Relaxed structures from a DFT study of interstitial Ni at the As core of the 90° Shockley partial in GaAs (F-43m)

They can include metastable forms and reference structures, such as a clean host or a free molecule. Learned potentials proposed many of the starting structures, and made any amorphous part.

The defect in the dipole's cell (As288Ga288Ni, charge -1, net moment 1 μB), relaxed in r2SCAN:
577
Lattice="19.6274 -19.6999 0.0151 21.968 19.6999 -0.0305 0 0 16.0337" pbc="T T T"
Ga 22.72 -15.992 0.008
As 22.622 -13.534 0.006
Ga 17.991 -12.717 0.007
As 10.973 -10.27 0.012
As 17.963 -10.257 0.006
Ga 20.284 -9.437 0.005
As 20.321 -6.98 0.008
As 27.21 -6.974 0.002
Ga 22.638 -6.152 0.005
Ga 29.515 -6.178 0.017
Ga 8.596 -6.115 0.012
As 36.261 -3.824 -0.006
As 8.506 -3.658 0.014
As 22.754 -3.696 0.008
As 29.583 -3.723 0.025
Ga 3.817 -2.862 0.01
Ga 18.187 -2.874 0.002
Ga 25.07 -2.857 -0.001
As 18.522 -0.43 0.002
As 25.37 -0.411 -0.005
As 38.313 -0.446 -0.013
Ga 1.123 0.418 0.02
As 35.424 2.794 -0.001
As 21.132 2.866 -0.002
As 28.108 2.853 -0.008
As 14.353 3 -0.01
Ga 30.509 3.598 0.045
Ga 16.637 3.746 -0.001
Ga 23.463 3.704 -0.003
Ga 37.738 3.698 -0.02
As 30.575 6.095 0.014
As 16.708 6.18 0.002
As 23.576 6.161 -0.003
Ga 32.917 6.933 -0.014
Ga 19.002 6.985 -0.005
Ga 25.903 6.981 0
As 19.025 9.43 -0.004
As 25.943 9.442 -0.006
Ga 14.431 10.208 0.014
Ga 21.321 10.261 -0.011
Ga 28.269 10.265 0.001
As 14.411 12.646 0.046
As 21.286 12.716 -0.016
As 28.247 12.729 -0.012
Ga 16.704 13.441 -0.01
Ga 23.587 13.545 -0.017
As 23.482 15.999 -0.026
Ga 18.875 16.786 -0.015
As 3.461 -0.411 0.075
Ga 7.911 0.402 0.055
Ga 31.905 -3.03 0.204
Ga 13.882 0.618 0.27
As 32.503 -0.667 0.832
Ga 11.639 0.612 1.303
As 34.794 -0.664 1.802
Ga 12.177 -6.054 1.939
As 12.24 -3.57 1.85
As 28.742 -0.45 1.942
As 10.963 2.933 1.894
Ga 8.701 7.018 1.944
As 16.98 -16.821 2.007
Ga 19.284 -15.984 2.012
As 19.167 -13.532 2.009
As 26.043 -13.501 1.987
Ga 14.46 -12.754 2.011
Ga 21.474 -12.712 2.008
As 14.46 -10.27 2.005
As 21.439 -10.257 2.006
As 28.305 -10.251 1.988
Ga 30.615 -9.503 1.999
Ga 9.813 -9.395 2.02
Ga 16.795 -9.439 2.012
Ga 23.742 -9.426 2.007
As 30.61 -7.077 2.005
As 16.836 -6.97 2.019
As 23.772 -6.975 2.007
As 9.828 -6.9 2.01
Ga 19.174 -6.156 2.014
Ga 26.078 -6.161 2.003
As 5.03 -3.665 2.022
As 19.298 -3.697 2.022
As 26.168 -3.707 2.001
Ga 35.144 -3.083 2.021
Ga 21.634 -2.861 2.01
Ga 28.473 -2.909 2.015
Ga 14.682 -2.813 1.979
As 21.914 -0.41 2.016
Ga 17.492 0.405 2.034
Ga 24.246 0.435 1.986
Ga 39.337 0.434 1.999
As 4.236 2.875 1.998
As 17.709 2.861 2.004
As 24.606 2.879 2.005
Ga 34.135 3.558 1.998
Ga 20.012 3.692 2.006
Ga 26.977 3.688 2.012
Ga 6.489 3.758 1.959
Ga 13.206 3.821 1.968
As 20.124 6.148 2.001
As 34.089 6.063 1.985
As 13.266 6.24 1.998
As 27.069 6.154 2.006
Ga 29.421 6.947 2.025
Ga 15.572 6.98 2.005
Ga 22.431 6.986 2.001
As 15.582 9.414 2.014
As 22.471 9.444 1.997
As 29.456 9.435 2.004
Ga 17.875 10.226 2.005
Ga 24.784 10.276 1.997
As 17.847 12.67 2.005
As 24.764 12.736 1.991
Ga 20.128 13.514 1.994
Ga 27.081 13.575 1.994
As 20.028 15.966 1.986
Ga 22.303 16.814 1.982
As 22.006 19.272 1.997
Ga 32.905 -6.325 2.105
Ga 7.35 -2.788 2.061
As 15.202 -0.402 2.061
Ga 4.657 0.428 2.064
As 31.677 2.776 2.092
As 32.883 -3.903 2.223
As 7.039 -0.334 2.201
Ga 30.993 0.409 2.426
As 11.75 -0.361 3.631
Ga 11.192 -2.75 3.911
As 38.124 -0.436 3.921
Ga 27.645 0.398 3.926
Ga 35.754 0.408 3.881
Ga 9.853 3.805 3.924
As 9.842 6.237 3.941
As 20.439 -16.822 4.017
Ga 22.73 -15.991 4.02
As 15.673 -13.545 4.01
As 22.617 -13.541 4.013
Ga 17.996 -12.719 4.012
Ga 24.908 -12.716 4.007
As 10.977 -10.264 4.018
As 17.97 -10.26 4.011
As 24.865 -10.27 4.008
Ga 27.161 -9.471 3.998
Ga 13.301 -9.391 4.001
Ga 20.289 -9.44 4.011
As 20.328 -6.983 4.012
As 27.16 -7.038 4.006
As 13.322 -6.902 3.98
Ga 29.471 -6.327 4.008
Ga 22.642 -6.151 4.009
Ga 15.678 -6.112 4.021
Ga 8.675 -6 4.021
As 29.459 -3.912 3.998
As 36.271 -3.797 4.039
As 22.76 -3.697 4.009
As 15.773 -3.646 4.032
As 8.702 -3.492 4.028
Ga 3.795 -2.873 4.017
Ga 18.155 -2.854 4.024
Ga 25.075 -2.869 4.003
As 3.464 -0.418 4.023
As 25.334 -0.415 3.993
Ga 1.153 0.426 4.008
Ga 14.048 0.394 4.048
Ga 20.834 0.42 4.048
As 28.132 2.832 4.025
As 35.417 2.848 3.979
As 14.277 2.869 3.957
As 21.137 2.87 4.012
As 7.569 3.002 3.99
Ga 16.574 3.675 4
Ga 23.466 3.711 4.007
Ga 37.751 3.697 3.972
As 16.678 6.129 4.005
As 23.584 6.171 4.004
Ga 32.931 6.941 3.997
Ga 12.134 7.018 4.002
Ga 18.978 6.952 4.005
Ga 25.913 7.001 4.003
As 12.128 9.444 4.007
As 19.015 9.402 4.004
As 25.964 9.469 3.999
Ga 14.444 10.178 4.031
Ga 21.31 10.245 4.002
Ga 28.296 10.31 3.998
As 21.281 12.7 3.998
As 28.306 12.793 3.992
Ga 16.705 13.457 4.018
Ga 23.579 13.533 3.994
As 23.47 15.986 3.988
Ga 18.876 16.809 3.981
As 18.495 -0.41 4.089
Ga 30.555 3.613 4.1
As 30.585 6.102 4.053
As 14.437 12.602 4.067
Ga 31.677 -3.052 4.206
Ga 8.073 0.613 4.289
As 31.144 -0.644 4.723
Ga 10.309 0.603 5.328
As 28.863 -0.611 5.79
As 34.815 -0.486 5.895
Ga 39.27 0.417 5.939
As 10.935 2.927 5.906
As 16.958 -16.828 6.013
Ga 19.269 -15.996 6.019
As 19.158 -13.54 6.02
As 26.041 -13.499 6.026
Ga 14.503 -12.704 6.014
Ga 21.466 -12.721 6.02
As 21.431 -10.265 6.018
As 28.308 -10.254 6.003
As 14.483 -10.236 6.002
Ga 30.611 -9.478 6.029
Ga 9.814 -9.391 6.021
Ga 16.815 -9.425 6.014
Ga 23.733 -9.438 6.011
As 16.855 -6.965 6.01
As 23.758 -6.989 6.016
As 30.605 -7.05 6.036
As 9.828 -6.9 6.024
Ga 19.189 -6.153 6.016
Ga 26.064 -6.193 6.014
Ga 12.175 -6.053 6.005
As 5.007 -3.695 6.013
As 19.317 -3.698 6.013
As 26.132 -3.747 6.016
As 12.228 -3.566 6.005
Ga 28.434 -3.017 5.99
Ga 35.09 -2.952 6.002
Ga 21.654 -2.864 6.017
Ga 7.312 -2.809 6.013
As 21.976 -0.417 6.027
Ga 24.296 0.439 6.014
As 4.231 2.881 6.014
As 17.683 2.861 6.015
As 24.608 2.886 6.011
Ga 13.226 3.715 5.971
Ga 20 3.684 6.011
Ga 26.966 3.702 6.001
Ga 34.23 3.684 6.018
Ga 6.495 3.761 6.019
As 20.116 6.142 6.011
As 34.151 6.15 5.999
As 13.251 6.164 5.992
As 27.067 6.166 6.008
Ga 15.555 6.943 6.012
Ga 8.706 7.008 5.964
Ga 22.426 6.978 6.007
Ga 29.409 6.987 6.025
As 15.582 9.379 6.027
As 22.468 9.435 6.006
As 29.45 9.462 6.008
Ga 17.874 10.206 6.009
Ga 24.78 10.264 6.002
As 17.855 12.65 6.008
As 24.755 12.721 5.997
Ga 20.127 13.523 5.999
Ga 27.069 13.553 5.991
As 20.027 15.981 5.989
Ga 22.303 16.826 5.99
As 21.994 19.286 5.971
Ga 32.907 -6.302 6.07
As 32.879 -3.871 6.129
Ga 14.638 -2.783 6.06
As 6.758 -0.399 6.096
Ga 4.482 0.419 6.059
Ga 17.306 0.416 6.083
As 31.903 2.822 6.104
As 14.916 -0.332 6.203
Ga 32.576 0.433 6.36
As 10.201 -0.386 7.636
Ga 10.817 -2.774 7.912
Ga 27.89 0.422 7.946
Ga 35.927 0.375 7.878
Ga 9.868 3.776 7.927
As 20.428 -16.824 8.028
Ga 22.719 -15.993 8.028
As 15.675 -13.536 8.022
As 22.62 -13.535 8.025
Ga 17.996 -12.712 8.026
Ga 24.903 -12.673 8.018
As 10.979 -10.25 8.029
As 17.968 -10.251 8.024
As 24.878 -10.23 8.018
Ga 13.313 -9.416 8.011
Ga 20.289 -9.433 8.024
Ga 27.182 -9.427 8.007
As 20.327 -6.974 8.025
As 27.204 -6.981 8.02
As 13.355 -6.943 7.988
Ga 29.51 -6.192 8.037
Ga 8.598 -6.114 8.03
Ga 15.705 -6.141 8.018
Ga 22.646 -6.148 8.024
As 36.245 -3.802 7.987
As 8.507 -3.658 8.033
As 15.832 -3.685 8.014
As 22.77 -3.689 8.025
As 29.565 -3.738 8.03
Ga 3.818 -2.861 8.03
Ga 18.193 -2.87 8.023
Ga 25.092 -2.858 8.022
As 18.528 -0.426 8.023
As 25.496 -0.414 7.954
As 38.233 -0.44 7.967
Ga 1.118 0.418 8.041
Ga 20.851 0.417 8.013
As 35.437 2.817 8.004
As 7.626 2.883 8
As 21.132 2.867 8.016
As 28.174 2.867 7.977
As 14.351 3.001 8.009
Ga 30.575 3.644 8.047
Ga 16.634 3.747 8.02
Ga 23.462 3.707 8.013
Ga 37.747 3.703 7.999
As 30.59 6.126 8.014
As 9.836 6.21 7.963
As 16.707 6.181 8.023
As 23.575 6.163 8.013
Ga 12.133 6.987 7.994
Ga 19 6.985 8.016
Ga 25.903 6.983 8.012
Ga 32.933 6.96 8.002
As 12.129 9.418 8.007
As 19.026 9.429 8.018
As 25.943 9.443 8.009
Ga 14.436 10.183 8.026
Ga 21.32 10.263 8.009
Ga 28.267 10.272 8.014
As 21.288 12.717 8.005
As 28.247 12.734 8.004
Ga 16.696 13.456 7.996
Ga 23.588 13.546 8.002
As 23.484 16.001 7.995
Ga 18.861 16.796 7.988
As 3.458 -0.411 8.096
Ga 7.913 0.402 8.075
As 14.421 12.612 8.05
Ga 31.885 -3.033 8.183
Ga 13.879 0.619 8.291
As 32.432 -0.634 8.583
Ga 11.639 0.612 9.323
As 34.706 -0.635 9.735
As 12.241 -3.569 9.869
As 10.963 2.934 9.913
As 16.972 -16.824 10.026
Ga 19.277 -15.986 10.033
As 19.165 -13.534 10.029
As 26.043 -13.499 10.006
Ga 14.462 -12.75 10.027
Ga 21.472 -12.711 10.027
As 14.464 -10.266 10.022
As 21.441 -10.256 10.025
As 28.303 -10.248 10.009
Ga 30.608 -9.489 10.023
Ga 9.816 -9.391 10.04
Ga 16.799 -9.435 10.03
Ga 23.744 -9.422 10.026
As 30.602 -7.061 10.035
As 16.842 -6.967 10.036
As 23.778 -6.971 10.027
As 9.83 -6.898 10.03
Ga 19.18 -6.153 10.032
Ga 26.085 -6.152 10.024
Ga 12.179 -6.052 9.959
As 5.03 -3.665 10.042
As 19.311 -3.693 10.039
As 26.188 -3.697 10.026
Ga 35.106 -3.051 9.998
Ga 21.652 -2.858 10.029
Ga 28.498 -2.897 10.04
Ga 14.684 -2.811 9.997
As 21.972 -0.41 10.013
As 28.798 -0.443 10.013
Ga 24.333 0.425 9.976
Ga 39.282 0.423 9.99
As 4.236 2.876 10.016
As 17.71 2.863 10.022
As 24.624 2.875 10.004
Ga 34.123 3.566 9.995
Ga 20.013 3.694 10.023
Ga 26.992 3.677 10.008
Ga 6.489 3.76 9.978
Ga 13.205 3.822 9.987
As 20.125 6.148 10.019
As 27.077 6.149 10.006
As 34.094 6.07 9.998
As 13.265 6.241 10.019
Ga 8.7 7.021 9.964
Ga 15.571 6.983 10.027
Ga 22.432 6.986 10.018
Ga 29.421 6.963 10.027
As 15.58 9.417 10.039
As 22.472 9.444 10.015
As 29.456 9.446 10.015
Ga 17.871 10.234 10.019
Ga 24.785 10.275 10.013
As 17.838 12.68 10.014
As 24.764 12.735 10.009
Ga 20.12 13.522 10.008
Ga 27.081 13.574 10.013
As 20.014 15.974 9.995
Ga 22.291 16.817 9.994
As 21.969 19.273 10.001
Ga 32.908 -6.341 10.086
Ga 7.35 -2.788 10.08
As 15.204 -0.401 10.078
Ga 4.655 0.428 10.083
Ga 17.493 0.406 10.051
As 31.679 2.808 10.077
As 32.882 -3.938 10.175
As 7.037 -0.334 10.22
Ga 31.074 0.414 10.292
As 11.751 -0.361 11.65
Ga 11.192 -2.75 11.929
As 38.092 -0.433 11.932
Ga 35.677 0.38 11.858
Ga 9.854 3.809 11.942
As 20.437 -16.822 12.034
Ga 22.729 -15.988 12.038
As 15.66 -13.561 12.027
As 22.62 -13.536 12.031
Ga 17.985 -12.727 12.031
Ga 24.911 -12.706 12.025
As 10.978 -10.272 12.038
As 17.966 -10.266 12.029
As 24.875 -10.257 12.027
Ga 13.299 -9.395 12.019
Ga 20.288 -9.441 12.03
Ga 27.17 -9.442 12.018
As 20.332 -6.984 12.03
As 27.182 -7.004 12.029
As 13.322 -6.905 11.998
Ga 29.483 -6.235 12.035
Ga 15.679 -6.114 12.038
Ga 22.648 -6.147 12.03
Ga 8.675 -6.001 12.04
As 29.516 -3.808 12.044
As 36.248 -3.778 12.028
As 22.777 -3.693 12.029
As 15.776 -3.647 12.048
As 8.702 -3.493 12.046
Ga 3.789 -2.873 12.033
Ga 18.159 -2.854 12.037
Ga 25.098 -2.86 12.036
As 3.45 -0.418 12.033
As 25.373 -0.411 12.01
Ga 1.133 0.423 12.011
Ga 20.857 0.416 12.043
Ga 27.703 0.398 12.038
As 28.12 2.848 12.032
As 35.38 2.822 11.986
As 14.279 2.869 11.973
As 21.146 2.867 12.021
As 7.571 3.003 12.007
Ga 16.575 3.679 12.019
Ga 23.478 3.701 12.015
Ga 37.724 3.677 11.991
As 16.678 6.133 12.027
As 9.843 6.241 11.959
As 23.591 6.164 12.015
Ga 32.928 6.93 12.015
Ga 12.133 7.026 12.02
Ga 18.978 6.956 12.021
Ga 25.92 6.992 12.012
As 19.012 9.407 12.018
As 12.128 9.453 12.025
As 25.967 9.462 12.012
Ga 21.308 10.248 12.018
Ga 28.297 10.306 12.017
As 21.275 12.704 12.012
As 28.307 12.79 12.01
Ga 16.691 13.476 12.022
Ga 23.575 13.534 12.009
As 23.462 15.988 12
Ga 18.859 16.818 11.989
Ga 31.762 -2.954 12.125
As 18.511 -0.411 12.094
Ga 14.048 0.395 12.064
Ga 30.52 3.646 12.072
As 30.573 6.126 12.053
Ga 14.439 10.201 12.052
As 14.422 12.627 12.082
As 32.107 -0.578 12.207
Ga 8.073 0.615 12.305
Ga 10.31 0.604 13.344
Ni 30.793 0.665 13.683
Ga 39.263 0.411 13.946
As 10.937 2.928 13.922
As 16.948 -16.834 14.028
Ga 19.262 -15.999 14.035
As 19.157 -13.542 14.036
As 26.044 -13.494 14.042
Ga 14.473 -12.741 14.03
Ga 21.466 -12.718 14.036
As 14.468 -10.262 14.019
As 21.435 -10.261 14.035
As 28.312 -10.243 14.018
Ga 30.612 -9.457 14.042
Ga 9.814 -9.398 14.04
Ga 16.802 -9.44 14.03
Ga 23.739 -9.426 14.028
As 16.848 -6.977 14.026
As 23.772 -6.974 14.035
As 30.611 -7.025 14.049
As 9.827 -6.905 14.041
Ga 19.183 -6.16 14.031
Ga 26.079 -6.155 14.034
Ga 12.174 -6.056 14.022
As 5.004 -3.696 14.027
As 19.313 -3.704 14.027
As 26.184 -3.707 14.046
As 12.228 -3.568 14.02
Ga 35.117 -2.988 14.041
Ga 21.65 -2.868 14.029
Ga 28.487 -2.886 14.035
Ga 7.31 -2.809 14.028
As 28.841 -0.479 13.998
As 35.016 -0.519 14.014
As 21.967 -0.42 14.035
Ga 24.285 0.432 14.021
As 4.233 2.882 14.029
As 17.689 2.859 14.028
As 24.606 2.881 14.027
Ga 34.163 3.588 14.027
Ga 13.227 3.716 13.987
Ga 20.006 3.681 14.022
Ga 26.961 3.708 14.023
Ga 6.497 3.765 14.035
As 20.12 6.141 14.024
As 34.116 6.082 14.019
As 13.253 6.165 14.006
As 27.064 6.169 14.026
Ga 8.708 7.017 13.979
Ga 15.553 6.956 14.031
Ga 22.431 6.973 14.019
Ga 29.408 6.976 14.049
As 15.576 9.396 14.048
As 22.468 9.432 14.019
As 29.451 9.454 14.029
Ga 17.871 10.215 14.022
Ga 24.782 10.259 14.016
As 17.845 12.659 14.015
As 24.753 12.718 14.011
Ga 20.12 13.525 14.013
Ga 27.068 13.55 14.008
As 20.015 15.983 13.999
Ga 22.294 16.826 14.003
As 21.991 19.286 13.984
Ga 32.905 -6.249 14.095
As 32.868 -3.814 14.133
Ga 14.638 -2.784 14.074
As 6.755 -0.399 14.109
Ga 4.477 0.419 14.069
Ga 17.315 0.414 14.091
As 31.766 2.781 14.089
As 14.922 -0.334 14.215
Ga 32.797 0.203 14.578
As 10.2 -0.386 15.651
Ga 10.816 -2.775 15.927
Ga 27.711 0.414 15.942
Ga 9.869 3.777 15.942
As 20.429 -16.824 16.041
As 15.667 -13.544 16.039
Ga 24.905 -12.67 16.033
As 24.881 -10.226 16.034
Ga 13.305 -9.428 16.026
Ga 27.185 -9.421 16.022
As 13.351 -6.952 16.004
Ga 15.699 -6.147 16.033
As 15.827 -3.69 16.029
Ga 20.84 0.417 16.023
Ga 36.035 0.379 16
As 7.626 2.884 16.014
As 9.838 6.212 15.977
Ga 12.136 6.988 16.006
As 12.132 9.42 16.014
